Relaxed point defects in Sn3ZnO7 (P-1)

Each is one defect in a periodic cell, named by the atoms that it adds and removes. Nearby atoms may have rearranged, and its site needn't be the most stable one. Unless it was free, the lattice is the bulk crystal's, which may come from another functional.

Sb in place of one Sn atom (O56SbSn23Zn8, charge -1), loosely relaxed in r2SCAN:
88
Lattice="-6.4436 4.1816 -6.3668 7.4305 -2.664 -6.488 -9.4558 -7.0644 -0.085" pbc="T T T"
O -1.059 0.027 -12.157
Sn -7.558 -4.545 -12.022
O -4.411 -2.169 -11.991
Sn -2.763 -0.993 -12.01
O -1.638 -2.597 -11.285
O -5.907 -4.906 -10.77
O -8.535 -5.29 -10.373
Zn -0.731 0.854 -10.403
Sn 0.173 -2.621 -10.251
Sb -5.588 -2.557 -10.236
O -2.976 -0.446 -9.999
O 2.799 -0.476 -9.947
O -0.283 -0.845 -9.328
O -5.98 -0.726 -9.257
Sn -7.013 -5.702 -9.145
Sn -3.427 1.337 -9.056
O -10.031 -3.142 -9
O 1.652 -3.078 -8.996
O -4.15 -3.087 -8.945
Zn -8.338 -2.236 -8.946
Zn -2.511 -2.096 -8.877
Zn 3.291 -2.11 -8.862
O -12.675 -3.624 -8.6
O -6.827 -3.621 -8.572
O -0.998 -3.528 -8.619
O -5.165 -5.671 -8.158
O -1.538 1.335 -8.106
O -7.388 1.322 -8.012
Sn -4.044 -7.255 -7.467
O -8.12 -6.17 -7.497
O -2.314 -6.069 -7.546
Sn -0.407 -0.252 -7.357
O -4.48 0.892 -7.381
Sn -10.984 -3.832 -7.336
Sn -5.171 -3.78 -7.302
Sn 0.681 -3.745 -7.331
Sn -6.248 -0.267 -7.308
O -7.972 -1.323 -7.194
O -2.157 -1.229 -7.152
O 3.673 -1.193 -7.168
O -2.889 -8.754 -6.733
O -10.917 -1.883 -6.633
O -5.112 -1.811 -6.605
O 0.712 -1.786 -6.626
O -9.195 -3.806 -6.31
O -3.367 -3.723 -6.301
O 2.486 -3.671 -6.341
O -5.56 3.238 -6.207
O -12.102 -4.396 -5.773
O -0.455 -4.34 -5.786
O -6.319 -4.301 -5.745
O -4.069 -6.364 -5.557
Sn -8.054 -5.305 -5.559
Sn -2.267 -5.259 -5.587
Sn -9.117 -1.839 -5.635
Sn -3.315 -1.767 -5.611
Sn 2.515 -1.726 -5.623
O -6.155 0.547 -5.388
O -0.336 0.589 -5.422
Sn -4.417 1.732 -5.45
O -6.939 -6.901 -4.861
O -1.408 -6.905 -4.798
O -3.282 0.12 -4.767
O -7.46 -2.038 -4.322
O -1.611 -1.968 -4.336
O 4.182 -1.923 -4.331
Zn -11.734 -3.463 -4.077
Zn -0.093 -3.391 -4.097
Zn -5.908 -3.403 -4.048
O -10.103 -2.477 -3.957
O 1.54 -2.397 -3.959
Sn -5.083 -6.904 -3.89
O -4.265 -2.438 -3.939
Sn -1.435 0.134 -3.783
O -8.238 -4.755 -3.575
O -2.315 -4.661 -3.606
O -11.298 -5.126 -2.969
O -5.491 -5.103 -2.976
Sn -8.63 -2.944 -2.687
Sn -2.744 -2.874 -2.714
O 0.067 -0.303 -2.532
Zn -7.761 -6.379 -2.416
O -2.575 -0.771 -2.158
O -6.759 -2.96 -1.727
O -3.837 -3.358 -1.11
Sn -5.591 -4.535 -1.006
Sn -0.9 -0.964 -0.859
O -7.361 -5.494 -0.707

Sb in place of one Sn atom (O56SbSn23Zn8, charge +1), loosely relaxed in r2SCAN:
88
Lattice="-6.4436 4.1816 -6.3668 7.4305 -2.664 -6.488 -9.4558 -7.0644 -0.085" pbc="T T T"
O -1.081 -0.025 -12.167
Sn -7.542 -4.566 -12.099
Sn -2.832 -1.001 -11.943
O -4.616 -2.205 -11.817
O -1.708 -2.6 -11.239
O -5.835 -4.679 -10.794
Zn -0.684 0.877 -10.463
O -8.49 -5.209 -10.415
Sn 0.158 -2.6 -10.266
Sb -5.698 -2.688 -10.234
O -2.999 -0.458 -9.969
O 2.861 -0.386 -9.993
O -6.068 -0.925 -9.394
O -0.247 -0.791 -9.358
Sn -7.028 -5.688 -9.147
Sn -3.398 1.349 -9.063
O -10.018 -3.161 -8.993
O -4.217 -3.078 -9.048
O 1.651 -3.037 -9.011
Zn -2.533 -2.117 -8.888
Zn 3.288 -2.063 -8.874
Zn -8.426 -2.145 -8.831
O -6.807 -3.52 -8.671
O -12.666 -3.619 -8.611
O -1.003 -3.51 -8.628
O -5.177 -5.652 -8.179
O -7.373 1.266 -8.102
O -1.557 1.346 -8.068
Sn -4.031 -7.26 -7.458
O -8.139 -6.12 -7.518
O -2.291 -6.091 -7.513
Sn -6.243 -0.307 -7.361
Sn -0.418 -0.245 -7.371
O -4.516 0.861 -7.435
Sn -10.996 -3.817 -7.319
Sn -5.157 -3.771 -7.322
Sn 0.673 -3.703 -7.344
O -2.159 -1.246 -7.169
O 3.674 -1.174 -7.166
O -7.98 -1.298 -7.139
O -2.89 -8.775 -6.724
O -5.091 -1.817 -6.655
O -10.932 -1.856 -6.614
O 0.733 -1.752 -6.636
O -9.207 -3.785 -6.301
O -3.363 -3.73 -6.344
O 2.457 -3.689 -6.315
O -5.577 3.212 -6.213
O -12.166 -4.337 -5.775
O -6.332 -4.299 -5.799
O -0.483 -4.249 -5.795
Sn -8.069 -5.302 -5.563
Sn -2.223 -5.232 -5.584
Sn -9.145 -1.837 -5.588
Sn -3.307 -1.776 -5.615
Sn 2.522 -1.727 -5.617
O -3.941 -6.42 -5.511
Sn -4.434 1.699 -5.487
O -6.168 0.528 -5.42
O -0.344 0.591 -5.424
O -6.916 -6.889 -4.867
O -1.017 -6.827 -4.868
O -3.295 0.12 -4.771
O -7.47 -2.034 -4.309
O -1.645 -1.98 -4.325
O 4.201 -1.929 -4.334
Zn -11.733 -3.505 -4.063
Zn -5.934 -3.434 -4.076
Zn -0.098 -3.346 -4.099
O -4.288 -2.466 -3.958
Sn -5.068 -6.897 -3.88
O -10.12 -2.501 -3.916
O 1.55 -2.403 -3.948
Sn -1.444 0.109 -3.784
O -8.21 -4.746 -3.582
O -2.367 -4.686 -3.599
O -5.465 -5.09 -2.971
O -11.309 -5.156 -2.949
Sn -8.621 -2.946 -2.669
Sn -2.81 -2.887 -2.682
Zn -7.771 -6.421 -2.491
O 0.047 -0.331 -2.529
O -2.603 -0.807 -2.142
O -6.772 -2.948 -1.675
Sn -5.638 -4.543 -0.991
O -3.916 -3.365 -1.021
Sn -0.924 -1.008 -0.867
O -7.376 -5.536 -0.777

Sb in place of one Sn atom (O56SbSn23Zn8, charge +1), loosely relaxed in HSE06:
88
Lattice="-6.4436 4.1816 -6.3668 7.4305 -2.664 -6.488 -9.4558 -7.0644 -0.085" pbc="T T T"
O -1.093 0.01 -12.178
Sb -7.523 -4.575 -12.071
Sn -2.831 -1.003 -11.961
O -4.571 -2.19 -11.889
O -1.687 -2.588 -11.258
O -5.924 -4.756 -10.862
O -8.483 -5.21 -10.473
Zn -0.716 0.866 -10.445
Sn -5.684 -2.638 -10.261
Sn 0.154 -2.598 -10.258
O -2.987 -0.442 -9.981
O 2.848 -0.382 -9.984
O -6.109 -0.866 -9.341
O -0.239 -0.788 -9.347
Sn -7.026 -5.671 -9.144
Sn -3.403 1.353 -9.057
O -10.029 -3.155 -8.992
O -4.209 -3.097 -9.013
O 1.637 -3.039 -9.004
Zn -2.556 -2.122 -8.867
Zn 3.289 -2.072 -8.863
Zn -8.396 -2.168 -8.826
O -6.835 -3.578 -8.661
O -12.661 -3.618 -8.608
O -0.993 -3.511 -8.626
O -5.179 -5.66 -8.191
O -7.389 1.287 -8.051
O -1.56 1.344 -8.068
Sn -4.027 -7.24 -7.46
O -8.149 -6.119 -7.534
O -2.309 -6.07 -7.538
Sn -6.244 -0.295 -7.352
Sn -0.416 -0.25 -7.361
O -4.528 0.906 -7.423
Sn -10.994 -3.821 -7.322
Sn -5.172 -3.754 -7.344
Sn 0.672 -3.713 -7.338
O -7.975 -1.296 -7.125
O -2.153 -1.241 -7.147
O 3.719 -1.199 -7.144
O -2.798 -8.737 -6.695
O -10.935 -1.863 -6.624
O -5.089 -1.801 -6.64
O 0.743 -1.755 -6.643
O -9.215 -3.786 -6.295
O -3.386 -3.735 -6.324
O 2.457 -3.682 -6.316
O -5.563 3.273 -6.17
O -12.158 -4.357 -5.782
O -6.329 -4.301 -5.809
O -0.487 -4.276 -5.798
Sn -8.065 -5.296 -5.574
Sn -2.241 -5.237 -5.596
Sn -9.147 -1.829 -5.592
Sn -3.307 -1.787 -5.607
Sn 2.526 -1.725 -5.618
O -3.956 -6.427 -5.516
Sn -4.422 1.696 -5.47
O -6.165 0.554 -5.407
O -0.33 0.58 -5.411
O -1.08 -6.901 -4.963
O -6.91 -6.885 -4.879
O -3.286 0.115 -4.769
O -7.478 -2.027 -4.306
O -1.64 -1.985 -4.317
O 4.192 -1.917 -4.323
Zn -11.735 -3.515 -4.062
Zn -5.928 -3.431 -4.081
Zn -0.084 -3.368 -4.094
O 1.563 -2.396 -3.952
Sn -5.073 -6.897 -3.879
O -10.116 -2.504 -3.932
O -4.268 -2.475 -3.948
Sn -1.44 0.098 -3.78
O -8.216 -4.735 -3.592
O -2.379 -4.707 -3.613
O -11.301 -5.174 -2.932
O -5.511 -5.11 -2.943
Sn -8.623 -2.931 -2.682
Sn -2.784 -2.897 -2.689
Zn -7.758 -6.408 -2.503
O 0.041 -0.311 -2.502
O -2.583 -0.801 -2.144
O -6.792 -2.963 -1.665
O -3.899 -3.359 -1.052
Sn -5.63 -4.531 -0.974
Sn -0.928 -0.997 -0.863
O -7.405 -5.562 -0.716

Sb in place of one Sn atom (O56SbSn23Zn8, atomic moments summing to 0.8 μB), loosely relaxed in HSE06:
88
Lattice="-6.4436 4.1816 -6.3668 7.4305 -2.664 -6.488 -9.4558 -7.0644 -0.085" pbc="T T T"
O -1.093 0.007 -12.176
Sb -7.527 -4.572 -12.075
Sn -2.832 -1.005 -11.959
O -4.569 -2.189 -11.889
O -1.689 -2.59 -11.256
O -5.922 -4.756 -10.858
O -8.487 -5.212 -10.471
Zn -0.718 0.867 -10.442
Sn -5.681 -2.635 -10.26
Sn 0.155 -2.596 -10.26
O -2.987 -0.443 -9.977
O 2.848 -0.386 -9.983
O -6.104 -0.86 -9.34
O -0.235 -0.787 -9.348
Sn -7.028 -5.673 -9.143
Sn -3.404 1.352 -9.056
O -10.025 -3.158 -8.992
O -4.205 -3.096 -9.009
O 1.639 -3.041 -9.003
Zn -2.553 -2.122 -8.869
Zn 3.291 -2.073 -8.866
Zn -8.393 -2.168 -8.828
O -6.834 -3.575 -8.658
O -12.66 -3.618 -8.608
O -0.993 -3.508 -8.627
O -5.176 -5.659 -8.19
O -7.388 1.289 -8.053
O -1.556 1.345 -8.07
Sn -4.029 -7.241 -7.461
O -8.147 -6.121 -7.528
O -2.308 -6.071 -7.537
Sn -6.244 -0.293 -7.352
Sn -0.415 -0.248 -7.363
O -4.525 0.902 -7.423
Sn -10.991 -3.822 -7.322
Sn -5.169 -3.758 -7.341
Sn 0.673 -3.715 -7.336
O -7.977 -1.295 -7.127
O -2.154 -1.24 -7.149
O 3.711 -1.197 -7.147
O -2.811 -8.742 -6.7
O -10.935 -1.864 -6.628
O -5.093 -1.804 -6.64
O 0.738 -1.756 -6.642
O -9.211 -3.785 -6.294
O -3.382 -3.733 -6.321
O 2.46 -3.68 -6.314
O -5.563 3.268 -6.171
O -12.155 -4.357 -5.781
O -6.328 -4.303 -5.806
O -0.486 -4.273 -5.795
Sn -8.066 -5.298 -5.572
Sn -2.24 -5.241 -5.594
Sn -9.149 -1.828 -5.594
Sn -3.309 -1.784 -5.609
Sn 2.523 -1.723 -5.619
O -3.959 -6.427 -5.515
Sn -4.421 1.695 -5.469
O -6.167 0.552 -5.408
O -0.333 0.58 -5.413
O -1.08 -6.897 -4.959
O -6.915 -6.887 -4.873
O -3.286 0.112 -4.769
O -7.48 -2.029 -4.306
O -1.64 -1.986 -4.318
O 4.191 -1.919 -4.324
Zn -11.738 -3.515 -4.058
Zn -5.93 -3.43 -4.079
Zn -0.085 -3.368 -4.09
O -4.271 -2.471 -3.95
O 1.56 -2.394 -3.952
Sn -5.069 -6.896 -3.88
O -10.119 -2.502 -3.933
Sn -1.438 0.101 -3.781
O -8.219 -4.737 -3.591
O -2.383 -4.707 -3.608
O -5.505 -5.108 -2.951
O -11.302 -5.171 -2.939
Sn -8.625 -2.933 -2.68
Sn -2.787 -2.898 -2.689
Zn -7.756 -6.408 -2.507
O 0.043 -0.314 -2.504
O -2.585 -0.801 -2.147
O -6.79 -2.959 -1.668
O -3.898 -3.357 -1.054
Sn -5.628 -4.529 -0.979
Sn -0.928 -0.998 -0.862
O -7.401 -5.56 -0.723
